Relaxed point defects in Li4Ta3NbO12 (R3)

Each is one defect in a periodic cell, named by the atoms that it adds and removes. Nearby atoms may have rearranged, and its site needn't be the most stable one. Unless it was free, the lattice is the bulk crystal's, which may come from another functional.

Ta in place of one O atom (Li16Nb4O47Ta13, charge +7), loosely relaxed in r2SCAN:
80
Lattice="-10.2727 0 0 -5.1364 -8.8964 0 -5.1364 -2.9655 9.2128" pbc="T T T"
O -9.294 -7.219 0.4
O -11.883 -6.099 0.367
O -9.609 -4.381 0.408
O -12.286 -8.843 0.538
O -14.462 -7.234 0.496
O -6.772 -5.978 0.469
O -11.93 -2.761 0.485
O -6.817 -2.804 0.547
O -9.413 -1.653 0.546
O -7.015 -8.799 0.592
Li -10.361 -8.769 0.7
O -4.388 -4.425 0.664
O -4.242 -1.536 0.655
Ta -10.262 -5.873 1.334
Ta -5.218 -6.066 1.586
Ta -2.466 -1.452 1.603
Ta -7.824 -1.412 1.578
Li -12.802 -7.465 2.109
Li -10.258 -2.997 2.326
Li -7.814 -7.428 2.429
O -10.878 -7.379 2.678
O -8.721 -5.713 2.747
O -5.866 -7.411 2.797
O -13.839 -5.902 2.784
O -11.235 -4.665 2.754
O -6.177 -1.279 2.831
O -13.793 -9.051 2.85
O -8.665 -9.106 2.885
O -6.037 -4.672 2.87
O -8.366 -2.889 2.884
O -3.128 -2.916 2.917
O -11.264 -1.353 2.87
Li -5.126 -2.926 2.977
Ta -12.926 -4.601 3.665
Ta -10.371 -8.861 3.789
Li -10.272 -5.937 3.761
Ta -7.685 -4.455 3.752
Ta -15.417 -8.901 3.856
Li -7.885 -10.199 4.388
Li -7.688 -1.501 4.503
Li -5.228 -5.816 4.758
O -14.773 -10.365 5.092
O -9.67 -10.24 5.127
O -17.057 -8.742 5.064
O -11.878 -8.633 5.124
O -14.579 -7.531 5.077
O -9.478 -7.334 5.14
O -12.035 -5.832 5.102
O -9.548 -4.342 5.131
O -14.285 -4.192 5.076
O -6.749 -3.188 5.087
O -7.193 -5.835 5.184
Ta -7.603 -7.471 6.139
Ta -5.119 -2.912 6.063
Ta -13.059 -7.528 6.167
Ta -10.358 -5.871 6.155
Ta -10.005 -2.78 6.399
Li -7.56 -4.516 6.839
Li -10.334 -8.892 6.855
O -16.377 -10.585 7.333
Li -12.892 -4.449 7.331
O -10.934 -4.394 7.332
O -11.159 -10.56 7.423
O -13.522 -8.874 7.402
O -8.437 -8.805 7.383
O -16.494 -7.209 7.43
O -11.286 -7.081 7.381
O -13.818 -6.123 7.374
O -8.831 -6.062 7.407
O -5.756 -4.339 7.388
O -8.502 -2.866 7.413
O -13.849 -2.815 7.403
Li -15.472 -8.865 7.611
Nb -18.079 -10.358 8.377
Nb -15.442 -5.817 8.424
Nb -12.679 -10.346 8.545
Nb -10.231 -5.922 9.008
Li -17.933 -7.415 9.123
Li -12.899 -7.334 9.087
Li -5.115 -2.959 9.081

Ta in place of one O atom (Li16Nb4O47Ta13, charge -1), loosely relaxed in r2SCAN:
80
Lattice="-10.2727 0 0 -5.1364 -8.8964 0 -5.1364 -2.9655 9.2128" pbc="T T T"
O -9.307 -7.304 0.549
O -12.199 -8.855 0.577
O -14.405 -7.27 0.565
O -11.937 -6.156 0.568
O -6.776 -6.137 0.614
O -4.426 -4.411 0.58
O -6.726 -2.826 0.611
O -9.393 -1.647 0.603
O -6.93 -8.871 0.739
O -9.695 -4.383 0.671
O -4.236 -1.546 0.744
Ta -10.298 -5.991 1.525
Ta -5.113 -5.937 1.511
Ta -7.732 -1.488 1.516
Ta -2.559 -1.478 2.042
Li -12.851 -7.434 2.181
Li -7.646 -7.405 2.205
Li -5.148 -2.938 2.221
Li -10.208 -3.051 2.319
O -8.68 -5.815 2.807
O -6.028 -4.628 2.817
O -8.361 -2.929 2.845
O -13.73 -9.102 2.897
O -5.753 -7.371 2.896
O -10.96 -7.348 2.903
O -13.846 -5.821 2.894
O -11.199 -4.681 2.888
O -6.15 -1.318 2.887
O -8.651 -8.948 2.959
O -3.267 -2.994 2.97
O -11.166 -1.426 2.991
Ta -7.689 -4.478 3.713
Ta -10.387 -8.89 3.915
Ta -15.324 -8.829 3.917
Ta -12.8 -4.592 3.921
Li -15.374 -5.97 4.543
Li -10.294 -5.966 4.546
Li -7.697 -1.465 4.552
Li -17.964 -10.401 4.908
O -7.036 -5.893 5.088
O -9.277 -4.318 5.076
O -6.782 -3.179 5.087
O -14.728 -10.35 5.21
O -9.623 -10.335 5.184
O -16.956 -8.757 5.189
O -11.835 -8.746 5.212
O -14.477 -7.643 5.206
O -9.37 -7.595 5.22
O -12.175 -5.914 5.192
O -14.426 -4.333 5.202
O -11.932 -3.207 5.201
Ta -7.699 -7.407 6.102
Ta -10.246 -3.005 6.101
Ta -5.159 -2.987 6.105
Li -7.713 -4.439 6.249
Ta -12.843 -7.407 6.401
Li -10.305 -8.864 6.839
Li -15.373 -8.904 6.873
Li -12.851 -4.483 6.863
O -13.766 -6.093 7.447
O -8.436 -6.025 7.411
O -5.971 -4.298 7.44
O -8.679 -2.997 7.378
O -16.312 -10.596 7.452
O -11.148 -10.574 7.476
O -13.501 -8.882 7.503
O -8.372 -8.851 7.459
O -16.451 -7.327 7.508
O -11.228 -7.267 7.483
O -10.934 -4.372 7.502
O -13.848 -2.852 7.454
Nb -17.98 -10.404 8.386
Nb -12.774 -10.526 8.516
Nb -10.191 -5.822 8.542
Nb -15.594 -5.949 8.571
Ta -7.662 -4.52 8.684
Li -7.741 -7.547 9.074
Li -20.481 -11.844 9.2
Li -15.493 -11.841 9.19
Li -12.874 -7.427 9.207

Ta in place of one O atom (Li16Nb4O47Ta13, charge +2, atomic moments summing to 0.8 μB), loosely relaxed in r2SCAN:
80
Lattice="-10.2727 0 0 -5.1364 -8.8964 0 -5.1364 -2.9655 9.2128" pbc="T T T"
Li -10.319 -8.741 0.054
O -11.937 -6.103 0.525
O -12.188 -8.868 0.597
O -7.013 -8.823 0.622
O -14.422 -7.311 0.614
O -9.273 -7.234 0.55
O -6.767 -6.117 0.587
O -4.41 -4.508 0.597
O -9.618 -4.368 0.555
O -11.905 -2.781 0.572
O -9.409 -1.656 0.615
O -6.835 -2.841 0.684
O -4.24 -1.456 0.69
Ta -10.291 -5.902 1.427
Ta -5.154 -5.945 1.581
Ta -2.528 -1.457 1.6
Ta -7.772 -1.437 1.58
Li -10.272 -2.974 2.245
Li -12.824 -7.397 2.259
Li -7.71 -7.389 2.253
Li -5.158 -2.941 2.611
O -10.892 -7.35 2.833
O -8.704 -5.737 2.816
O -13.761 -9.054 2.887
O -5.796 -7.381 2.907
O -13.832 -5.79 2.941
O -11.199 -4.669 2.86
O -6.055 -4.657 2.897
O -8.38 -2.896 2.939
O -3.212 -2.916 2.905
O -11.276 -1.339 2.906
O -6.158 -1.297 2.921
O -8.599 -9.069 2.956
Ta -10.287 -8.872 3.831
Ta -12.832 -4.44 3.835
Ta -7.718 -4.442 3.819
Ta -15.4 -8.904 3.864
Li -10.189 -5.958 3.958
Li -5.126 -5.922 4.533
Li -7.678 -1.492 4.51
Li -2.592 -1.474 4.558
O -14.687 -10.359 5.117
O -9.64 -10.301 5.187
O -16.953 -8.792 5.217
O -11.849 -8.712 5.17
O -14.514 -7.611 5.193
O -9.388 -7.472 5.188
O -7.049 -5.887 5.174
O -9.332 -4.409 5.184
O -14.399 -4.278 5.183
O -11.928 -3.185 5.225
O -6.799 -3.179 5.176
O -12.085 -5.875 5.276
Ta -7.629 -7.425 6.13
Ta -5.153 -2.947 6.111
Ta -12.916 -7.531 6.213
Ta -10.326 -2.835 6.214
Ta -10.329 -5.772 6.369
Li -12.992 -4.428 6.769
Li -7.663 -4.419 6.848
Li -10.281 -8.915 6.878
Li -15.459 -8.883 6.975
O -8.358 -8.883 7.435
O -11.254 -7.264 7.438
O -8.649 -6.173 7.443
O -13.788 -6.112 7.45
O -11.172 -10.564 7.47
O -13.521 -8.839 7.513
O -16.439 -7.253 7.494
O -5.815 -4.355 7.482
O -13.879 -2.843 7.483
O -8.686 -2.812 7.457
O -16.316 -10.669 7.557
Nb -15.413 -5.873 8.437
Nb -18.102 -10.391 8.479
Nb -12.798 -10.446 8.472
Nb -10.279 -5.819 8.862
Li -7.704 -7.391 9.104
Li -12.847 -7.431 9.196
Li -5.148 -2.976 9.161

Ta in place of one O atom (Li16Nb4O47Ta13, charge +4, atomic moments summing to 0.7 μB), loosely relaxed in r2SCAN:
80
Lattice="-10.2727 0 0 -5.1364 -8.8964 0 -5.1364 -2.9655 9.2128" pbc="T T T"
Li -10.313 -8.748 0.045
O -9.262 -7.238 0.55
O -11.927 -6.129 0.51
O -12.184 -8.877 0.582
O -7.028 -8.827 0.612
O -14.416 -7.324 0.604
O -6.748 -6.113 0.557
O -4.342 -4.548 0.561
O -9.623 -4.363 0.552
O -11.902 -2.773 0.574
O -6.804 -2.826 0.639
O -9.397 -1.651 0.61
O -4.24 -1.499 0.661
Ta -10.291 -5.903 1.416
Ta -5.156 -5.999 1.571
Ta -7.783 -1.405 1.595
Ta -2.495 -1.447 1.622
Li -12.806 -7.372 2.248
Li -7.761 -7.384 2.242
Li -10.252 -2.998 2.241
O -10.883 -7.335 2.841
O -8.71 -5.728 2.821
O -11.208 -4.672 2.847
Li -5.155 -2.921 2.788
O -13.769 -9.042 2.879
O -5.827 -7.37 2.881
O -13.841 -5.789 2.938
O -6.05 -4.647 2.865
O -8.361 -2.897 2.933
O -3.213 -2.908 2.902
O -11.256 -1.34 2.899
O -6.165 -1.28 2.92
O -8.61 -9.075 2.956
Ta -15.418 -8.865 3.84
Ta -10.301 -8.862 3.832
Ta -7.686 -4.457 3.8
Ta -12.837 -4.432 3.814
Li -10.199 -5.924 3.929
Li -5.123 -5.88 4.547
Li -7.656 -1.49 4.52
Li -7.755 -10.371 4.583
O -14.68 -10.315 5.129
O -9.665 -10.285 5.191
O -16.95 -8.791 5.199
O -11.851 -8.673 5.181
O -14.537 -7.587 5.17
O -9.402 -7.415 5.248
O -7.056 -5.888 5.171
O -9.375 -4.437 5.243
O -14.391 -4.26 5.174
O -11.906 -3.189 5.213
O -6.812 -3.189 5.172
O -12.051 -5.854 5.324
Ta -5.166 -2.942 6.111
Ta -10.288 -2.796 6.138
Ta -12.973 -7.535 6.218
Ta -7.581 -7.433 6.155
Ta -10.323 -5.87 6.366
Li -13.056 -4.412 6.723
Li -7.659 -4.43 6.849
Li -10.286 -8.944 6.889
Li -15.473 -8.898 7.042
O -8.349 -8.882 7.425
O -13.791 -6.107 7.441
O -16.317 -10.7 7.517
O -11.192 -10.572 7.466
O -13.533 -8.851 7.501
O -16.438 -7.254 7.503
O -11.277 -7.226 7.466
O -8.659 -6.152 7.46
O -5.812 -4.354 7.481
O -13.887 -2.841 7.472
O -8.719 -2.847 7.459
Nb -12.815 -10.466 8.463
Nb -18.087 -10.403 8.455
Nb -15.406 -5.85 8.45
Nb -10.238 -5.915 8.993
Li -17.897 -7.42 9.109
Li -5.15 -2.972 9.128
Li -12.875 -7.444 9.206

Ta in place of one O atom (Li16Nb4O47Ta13, charge +6, atomic moments summing to 0.9 μB), loosely relaxed in r2SCAN:
80
Lattice="-10.2727 0 0 -5.1364 -8.8964 0 -5.1364 -2.9655 9.2128" pbc="T T T"
O -9.3 -7.215 0.422
O -11.887 -6.092 0.387
O -9.612 -4.381 0.432
O -12.275 -8.838 0.538
O -14.459 -7.239 0.491
O -6.786 -5.986 0.479
O -11.916 -2.772 0.499
O -6.842 -2.795 0.548
O -9.409 -1.646 0.534
O -7.024 -8.804 0.59
O -4.397 -4.444 0.624
Li -10.349 -8.786 0.699
O -4.23 -1.544 0.657
Ta -10.27 -5.873 1.366
Ta -5.196 -6.017 1.547
Ta -2.497 -1.467 1.589
Ta -7.816 -1.42 1.568
Li -12.808 -7.47 2.111
Li -10.273 -2.981 2.318
Li -7.791 -7.422 2.426
O -10.888 -7.365 2.708
O -13.793 -9.051 2.844
O -5.846 -7.385 2.786
O -13.83 -5.894 2.787
O -8.725 -5.72 2.768
O -11.224 -4.659 2.783
O -6.173 -1.267 2.831
O -8.668 -9.096 2.887
O -6.049 -4.661 2.862
O -8.375 -2.886 2.884
Li -5.113 -2.922 2.887
O -3.109 -2.922 2.943
O -11.272 -1.336 2.859
Ta -12.913 -4.618 3.699
Ta -15.428 -8.881 3.828
Ta -10.364 -8.852 3.802
Li -10.268 -5.928 3.841
Ta -7.693 -4.449 3.759
Li -7.875 -10.198 4.38
Li -7.699 -1.491 4.482
Li -5.229 -5.835 4.704
O -17.057 -8.734 5.049
O -14.777 -10.358 5.077
O -9.667 -10.246 5.132
O -11.893 -8.658 5.114
O -14.577 -7.531 5.073
O -12.045 -5.835 5.135
O -14.31 -4.204 5.076
O -6.763 -3.178 5.096
O -9.477 -7.36 5.172
O -7.162 -5.84 5.163
O -9.518 -4.345 5.161
Ta -7.604 -7.459 6.128
Ta -5.125 -2.918 6.061
Ta -13.051 -7.537 6.16
Ta -10.348 -5.877 6.264
Ta -10.004 -2.77 6.378
Li -10.322 -8.913 6.841
Li -7.555 -4.508 6.812
O -16.371 -10.557 7.328
O -10.986 -4.325 7.308
O -11.162 -10.565 7.43
O -13.539 -8.892 7.396
O -8.421 -8.81 7.383
O -16.474 -7.221 7.427
O -11.323 -7.177 7.381
O -13.815 -6.137 7.386
O -8.723 -6.071 7.395
Li -12.919 -4.45 7.363
O -5.757 -4.344 7.39
O -8.511 -2.867 7.417
O -13.848 -2.807 7.396
Li -15.468 -8.863 7.614
Nb -18.065 -10.356 8.376
Nb -15.447 -5.831 8.423
Nb -12.689 -10.35 8.547
Nb -10.262 -5.911 8.933
Li -7.677 -7.406 9.11
Li -12.899 -7.335 9.087
Li -5.121 -2.955 9.091

Ta in place of one Li atom (Li15Nb4O48Ta13, charge +4), loosely relaxed in r2SCAN:
80
Lattice="-10.2727 0 0 -5.1364 -8.8964 0 -5.1364 -2.9655 9.2128" pbc="T T T"
O -6.909 -8.882 0.602
O -12.214 -8.831 0.595
O -14.51 -7.358 0.599
O -9.297 -7.286 0.606
O -6.79 -6.153 0.597
O -11.935 -6.093 0.608
O -9.581 -4.403 0.613
O -4.498 -4.406 0.599
O -11.82 -2.799 0.59
O -6.709 -2.788 0.59
O -4.198 -1.683 0.591
O -9.394 -1.545 0.602
Ta -10.27 -5.93 1.631
Ta -5.215 -5.829 1.62
Ta -2.618 -1.598 1.623
Ta -7.576 -1.463 1.625
Li -5.133 -2.964 2.178
Li -12.866 -7.432 2.275
Li -7.67 -7.419 2.281
Li -10.276 -2.932 2.287
O -13.755 -9.11 2.901
O -8.627 -9.089 2.861
O -10.928 -7.36 2.883
O -5.771 -7.35 2.907
O -13.834 -5.778 2.867
O -8.702 -5.784 2.886
O -11.183 -4.642 2.882
O -6.066 -4.621 2.892
O -8.361 -2.918 2.868
O -3.23 -2.939 2.894
O -11.288 -1.32 2.903
O -6.109 -1.333 2.897
Ta -15.408 -8.896 3.841
Ta -10.235 -8.861 3.857
Ta -12.83 -4.5 3.854
Ta -7.751 -4.429 3.854
Li -17.918 -10.365 4.569
Li -12.878 -10.333 4.573
Li -5.154 -5.983 4.57
Li -10.268 -5.926 4.589
O -14.774 -10.331 5.198
O -9.589 -10.328 5.186
O -16.971 -8.72 5.193
O -11.815 -8.748 5.201
O -14.476 -7.624 5.195
O -9.366 -7.603 5.168
O -12.167 -5.875 5.171
O -7.057 -5.854 5.204
O -14.418 -4.32 5.188
O -9.277 -4.306 5.165
O -11.942 -3.178 5.198
O -6.805 -3.144 5.192
Ta -5.135 -2.964 6.023
Ta -12.819 -7.402 6.103
Ta -7.721 -7.397 6.103
Ta -10.279 -2.987 6.102
Li -15.404 -8.893 6.659
Li -10.291 -8.895 6.888
Li -7.689 -4.458 6.888
Li -12.834 -4.43 6.894
O -16.283 -10.545 7.459
O -13.535 -8.826 7.462
O -8.378 -8.84 7.488
O -16.408 -7.314 7.464
O -11.299 -7.27 7.496
O -13.747 -6.124 7.485
O -8.597 -6.146 7.493
O -10.918 -4.36 7.502
O -8.699 -2.827 7.483
O -11.161 -10.664 7.606
O -5.719 -4.331 7.612
O -13.924 -2.793 7.607
Nb -17.823 -10.254 8.444
Nb -13.018 -10.31 8.444
Nb -15.384 -6.126 8.449
Nb -10.272 -5.93 8.402
Ta -5.131 -2.966 9.06
Li -12.764 -7.378 9.166
Li -7.771 -7.359 9.168
Li -10.285 -3.044 9.168

Nb in place of one O atom (Li16Nb5O47Ta12, charge +1, atomic moments summing to 1.7 μB), loosely relaxed in r2SCAN:
80
Lattice="-10.2727 0 0 -5.1364 -8.8964 0 -5.1364 -2.9655 9.2128" pbc="T T T"
Li -7.723 -4.494 0.007
Li -5.179 -0.002 0.008
O -9.315 -7.268 0.545
O -12.179 -8.864 0.583
O -14.408 -7.288 0.57
O -11.946 -6.147 0.58
O -6.775 -6.131 0.606
O -4.435 -4.428 0.586
O -6.741 -2.847 0.605
O -9.37 -1.665 0.596
O -7.032 -8.844 0.657
O -9.691 -4.373 0.669
O -4.211 -1.657 0.706
Ta -5.096 -5.956 1.527
Ta -7.739 -1.476 1.531
Ta -10.318 -6.009 1.551
Ta -2.58 -1.44 2.042
Li -12.852 -7.435 2.187
Li -7.662 -7.372 2.187
Li -5.138 -2.966 2.241
Li -10.196 -3.032 2.339
O -8.689 -5.799 2.818
O -6.02 -4.653 2.839
O -13.736 -9.1 2.898
O -8.674 -8.914 2.914
O -5.762 -7.385 2.892
O -10.965 -7.341 2.91
O -13.834 -5.82 2.895
O -11.188 -4.656 2.886
O -8.346 -2.918 2.862
O -6.136 -1.316 2.884
O -3.245 -2.979 2.957
O -11.169 -1.409 2.957
Ta -7.686 -4.475 3.721
Ta -10.38 -8.895 3.917
Ta -15.336 -8.846 3.907
Ta -12.795 -4.57 3.898
Li -10.255 -5.942 4.546
Li -5.124 -5.941 4.533
Li -7.702 -1.491 4.56
Li -17.964 -10.416 5.051
O -7.054 -5.885 5.127
O -9.252 -4.297 5.113
O -6.767 -3.18 5.1
O -14.728 -10.333 5.224
O -9.629 -10.326 5.185
O -16.968 -8.757 5.181
O -11.857 -8.732 5.214
O -14.481 -7.628 5.209
O -9.374 -7.599 5.225
O -12.148 -5.907 5.187
O -14.403 -4.312 5.181
O -11.901 -3.214 5.213
Ta -7.701 -7.416 6.097
Ta -10.235 -2.994 6.121
Ta -5.146 -2.998 6.105
Ta -12.854 -7.372 6.289
Li -7.703 -4.399 6.263
Li -10.277 -8.872 6.846
Li -12.821 -4.433 6.834
Li -15.384 -8.929 6.868
O -13.758 -6.04 7.399
O -5.895 -4.342 7.447
O -8.626 -2.928 7.438
O -13.84 -2.835 7.444
O -16.303 -10.603 7.461
O -11.168 -10.569 7.465
O -8.351 -8.864 7.461
O -13.501 -8.824 7.537
O -16.425 -7.324 7.494
O -11.265 -7.267 7.499
O -8.506 -6.105 7.488
O -10.884 -4.382 7.51
Nb -17.966 -10.417 8.405
Nb -12.782 -10.4 8.467
Nb -15.448 -6.028 8.523
Nb -10.294 -5.893 8.537
Nb -7.604 -4.597 8.67
Li -7.778 -7.609 9.027
Li -15.353 -2.972 9.182

Nb in place of one O atom (Li16Nb5O47Ta12, charge +3), loosely relaxed in r2SCAN:
80
Lattice="-10.2727 0 0 -5.1364 -8.8964 0 -5.1364 -2.9655 9.2128" pbc="T T T"
Li -10.313 -8.779 0.034
O -11.93 -6.123 0.519
O -12.183 -8.863 0.59
O -7.032 -8.834 0.615
O -14.419 -7.324 0.606
O -9.273 -7.25 0.557
O -6.759 -6.119 0.572
O -4.351 -4.555 0.565
O -9.631 -4.365 0.562
O -11.907 -2.785 0.576
O -6.808 -2.816 0.636
O -9.402 -1.649 0.607
O -4.249 -1.533 0.681
Ta -10.291 -5.91 1.427
Ta -5.17 -6.007 1.592
Ta -2.513 -1.456 1.612
Ta -7.787 -1.402 1.586
Li -12.812 -7.382 2.244
Li -7.743 -7.396 2.246
Li -10.256 -2.998 2.242
Li -5.161 -2.92 2.722
O -10.888 -7.334 2.848
O -8.697 -5.733 2.807
O -8.61 -9.084 2.948
O -13.764 -9.043 2.877
O -5.809 -7.392 2.893
O -13.84 -5.8 2.94
O -11.204 -4.678 2.864
O -6.047 -4.654 2.871
O -8.353 -2.896 2.91
O -3.218 -2.92 2.904
O -11.268 -1.351 2.901
O -6.167 -1.275 2.921
Ta -10.292 -8.86 3.838
Ta -12.842 -4.444 3.82
Ta -7.705 -4.446 3.806
Ta -15.403 -8.914 3.868
Li -10.162 -5.933 3.962
Li -5.124 -5.904 4.548
Li -7.662 -1.488 4.512
Li -2.612 -1.48 4.572
O -14.677 -10.356 5.104
O -9.655 -10.285 5.194
O -16.956 -8.795 5.206
O -11.84 -8.68 5.193
O -14.536 -7.611 5.187
O -9.357 -7.439 5.18
O -7.042 -5.882 5.174
O -9.327 -4.394 5.177
O -14.406 -4.265 5.177
O -11.936 -3.183 5.213
O -6.801 -3.175 5.162
O -12.119 -5.863 5.319
Ta -7.612 -7.427 6.129
Ta -5.167 -2.938 6.112
Ta -12.959 -7.535 6.226
Ta -10.325 -2.85 6.167
Nb -10.351 -5.801 6.383
Li -13.07 -4.421 6.722
Li -7.672 -4.423 6.829
Li -10.296 -8.924 6.897
Li -15.484 -8.903 6.999
O -8.354 -8.875 7.432
O -16.324 -10.699 7.532
O -11.192 -10.567 7.471
O -13.552 -8.856 7.51
O -16.446 -7.254 7.499
O -11.314 -7.238 7.503
O -13.804 -6.111 7.453
O -8.659 -6.148 7.462
O -5.821 -4.354 7.48
O -13.892 -2.84 7.478
O -8.709 -2.84 7.461
Nb -15.427 -5.864 8.443
Nb -12.827 -10.464 8.458
Nb -18.09 -10.397 8.459
Nb -10.254 -5.939 8.951
Li -17.915 -7.423 9.093
Li -5.155 -2.969 9.132
Li -12.876 -7.441 9.209

Nb in place of one O atom (Li16Nb5O47Ta12, charge +5), loosely relaxed in r2SCAN:
80
Lattice="-10.2727 0 0 -5.1364 -8.8964 0 -5.1364 -2.9655 9.2128" pbc="T T T"
Li -7.63 -4.6 0.193
O -7.106 -9.026 0.499
O -14.386 -7.304 0.545
O -9.291 -7.287 0.541
O -9.574 -4.456 0.544
O -4.536 -4.47 0.512
O -4.053 -1.793 0.494
O -12.153 -8.86 0.597
O -6.775 -6.27 0.586
O -11.917 -6.16 0.601
O -6.792 -2.826 0.588
O -9.355 -1.59 0.599
Ta -5.075 -6.002 1.522
Ta -10.303 -6.038 1.567
Ta -7.69 -1.412 1.641
Ta -2.539 -1.419 1.96
Li -12.82 -7.417 2.213
Li -7.687 -7.347 2.152
Li -5.103 -3.041 2.206
O -8.639 -8.954 2.844
O -8.677 -5.794 2.804
O -6.012 -4.678 2.791
O -3.208 -3.013 2.794
O -6.053 -1.347 2.815
O -13.736 -9.093 2.934
O -10.916 -7.379 2.901
O -5.799 -7.42 2.863
O -13.84 -5.836 2.865
O -11.197 -4.681 2.863
O -8.308 -2.907 2.864
O -11.194 -1.394 2.944
Li -10.202 -3.053 3.167
Ta -7.644 -4.495 3.696
Ta -12.832 -4.545 3.845
Ta -10.316 -8.931 3.879
Ta -15.382 -8.831 3.911
Li -10.252 -5.915 4.508
Li -5.147 -5.902 4.581
Li -7.764 -1.556 4.602
O -9.3 -4.218 5.017
O -11.858 -8.79 5.13
O -11.896 -3.207 5.148
O -6.736 -3.175 5.091
O -14.792 -10.347 5.219
O -9.584 -10.31 5.176
O -14.487 -7.602 5.19
O -9.353 -7.607 5.186
O -12.164 -5.93 5.155
O -7.068 -5.82 5.193
O -14.387 -4.288 5.168
Li -17.913 -10.348 5.278
O -16.907 -8.62 5.321
Ta -12.805 -7.456 6.105
Ta -7.796 -7.338 6.146
Li -7.835 -4.247 6.135
Ta -10.299 -3.031 6.148
Ta -5.134 -2.948 6.091
Li -15.347 -9.069 6.732
Li -12.855 -4.405 6.742
Li -10.201 -8.936 6.969
O -8.822 -5.952 7.323
O -11.2 -10.571 7.434
O -13.538 -8.865 7.444
O -13.72 -6.09 7.369
O -13.803 -2.771 7.393
O -16.272 -10.601 7.462
O -8.241 -8.774 7.51
O -11.319 -7.358 7.481
O -10.998 -4.381 7.51
O -8.589 -3.062 7.502
O -5.809 -4.28 7.592
O -16.875 -6.599 8.115
Nb -17.929 -10.433 8.439
Nb -12.832 -10.343 8.411
Nb -7.559 -4.76 8.428
Nb -10.487 -5.972 8.479
Nb -15.058 -5.947 8.618
Li -10.274 -11.813 9.135
Li -18.093 -7.692 9.193
Li -10.255 -3.004 9.209

Nb in place of one O atom (Li16Nb5O47Ta12, charge +7), loosely relaxed in r2SCAN:
80
Lattice="-10.2727 0 0 -5.1364 -8.8964 0 -5.1364 -2.9655 9.2128" pbc="T T T"
Li -12.892 -4.53 0.129
O -9.684 -4.454 0.43
O -7.091 -9.057 0.535
O -9.28 -7.32 0.496
O -14.365 -7.247 0.481
O -6.753 -6.199 0.533
O -11.927 -6.142 0.528
O -4.495 -4.442 0.503
O -11.861 -2.795 0.479
O -6.774 -2.815 0.516
O -4.07 -1.758 0.521
O -9.288 -1.474 0.518
O -12.143 -8.842 0.551
Li -7.735 -4.512 0.725
Ta -10.323 -6.014 1.504
Ta -5.037 -5.995 1.534
Ta -7.613 -1.369 1.648
Ta -2.525 -1.493 2.044
Li -12.819 -7.4 2.161
Li -7.698 -7.398 2.205
Li -5.089 -3.048 2.191
O -8.65 -5.749 2.652
O -6.028 -4.657 2.711
O -8.326 -2.953 2.704
O -5.777 -7.451 2.78
O -10.908 -7.424 2.798
O -6.026 -1.398 2.785
O -13.703 -9.093 2.886
O -13.844 -5.85 2.856
O -11.213 -4.746 2.852
O -3.264 -3.011 2.875
O -8.59 -9.052 2.952
Li -10.213 -3.095 3.012
O -11.17 -1.42 2.96
Ta -7.65 -4.473 3.641
Ta -10.392 -8.914 3.859
Ta -15.347 -8.828 3.876
Ta -12.844 -4.575 3.869
Li -10.305 -5.869 4.449
Li -5.151 -5.9 4.64
Li -7.755 -1.566 4.747
O -9.247 -4.26 4.981
O -6.729 -3.224 5.046
O -11.898 -8.787 5.092
O -9.462 -7.556 5.087
O -7.077 -5.921 5.054
O -11.879 -3.239 5.124
Li -17.928 -10.403 5.2
O -14.772 -10.365 5.181
O -9.626 -10.305 5.188
O -16.929 -8.684 5.213
O -14.516 -7.601 5.168
O -12.167 -5.933 5.154
O -14.376 -4.318 5.19
Ta -7.872 -7.421 5.956
Ta -12.848 -7.431 6.111
Li -7.704 -4.464 6.069
Ta -10.27 -3.055 6.086
Ta -5.131 -2.947 6.062
Li -15.371 -9.123 6.672
Li -12.838 -4.425 6.785
Li -10.21 -9.039 7.055
O -16.268 -10.673 7.417
O -13.565 -8.896 7.361
O -8.159 -8.738 7.43
O -11.26 -7.408 7.388
O -13.761 -6.129 7.408
O -8.482 -6.045 7.406
O -5.965 -4.621 7.423
O -10.827 -4.488 7.436
O -8.536 -3.034 7.419
O -13.846 -2.787 7.401
O -11.222 -10.727 7.482
Nb -17.916 -10.413 8.383
Nb -7.718 -4.524 8.439
Nb -12.844 -10.209 8.458
Nb -10.517 -6.08 8.475
Nb -15.096 -5.79 8.698
Li -10.279 -11.68 9.149
Li -10.294 -3.001 9.206
